Relaxed structures from a DFT study of one Ti atom on free-standing monolayer h-BN with a single B vacancy, at 2% biaxial tension

They can include metastable forms and reference structures, such as a clean host or a free molecule. Learned potentials proposed many of the starting structures, and made any amorphous part.

A slab (B35N36Ti, net moment 3 μB), relaxed in r2SCAN+rVV10:
72
Lattice="15.2964 0 0 -7.6482 13.247 0 0 0 14" pbc="T T F"
B 5.127 0.001 6.444
B 7.647 0.003 6.425
B 10.167 0.001 6.444
N 7.647 1.474 6.435
B 6.376 2.212 6.445
B 8.918 2.212 6.445
N 6.375 3.681 6.446
N 8.919 3.681 6.446
B 2.564 4.441 6.444
B 5.102 4.417 6.445
B 7.647 4.416 6.444
B 10.191 4.417 6.445
B 12.73 4.44 6.444
N -2.556 5.901 6.422
N -0.001 5.905 6.421
N 2.553 5.901 6.421
N 5.099 5.887 6.435
N 7.647 5.885 6.446
N 10.194 5.887 6.435
B -1.278 6.632 6.416
B 1.275 6.632 6.416
B 3.825 6.623 6.425
B 6.373 6.619 6.445
B 8.92 6.619 6.445
B 11.469 6.623 6.425
N -3.816 8.085 6.421
N -1.273 8.097 6.411
N 1.271 8.097 6.411
N 3.814 8.085 6.421
B -2.545 8.826 6.416
B -0.001 8.832 6.41
B 2.542 8.826 6.416
B 5.084 8.806 6.444
B 10.21 8.806 6.444
N -2.536 10.295 6.421
N -0.001 10.3 6.411
N 2.533 10.295 6.421
B -1.268 11.037 6.416
B 1.265 11.037 6.416
N -1.262 12.509 6.421
N 1.259 12.509 6.421
N 5.106 1.475 6.461
N 10.188 1.475 6.461
B 3.831 2.213 6.496
B 11.463 2.213 6.496
N -1.295 3.73 6.467
N 1.292 3.73 6.467
N 3.83 3.686 6.461
N 11.464 3.686 6.461
B -0.001 4.444 6.452
N 6.37 8.087 6.461
N 8.924 8.087 6.461
B 7.647 8.822 6.496
N -5.066 10.262 6.467
N 5.064 10.262 6.467
B -3.801 11.026 6.452
B 3.799 11.025 6.452
N -3.773 12.503 6.467
N 3.77 12.503 6.467
N 2.558 1.478 6.577
N 12.736 1.478 6.577
B -1.297 2.278 6.593
B 1.295 2.278 6.593
N 7.647 10.292 6.577
B -6.325 10.986 6.592
B 6.322 10.986 6.592
B -5.029 13.231 6.592
B 5.026 13.231 6.593
N -0.001 1.667 6.762
N -6.206 12.414 6.762
N 6.204 12.414 6.762
Ti -0.001 0 7.59
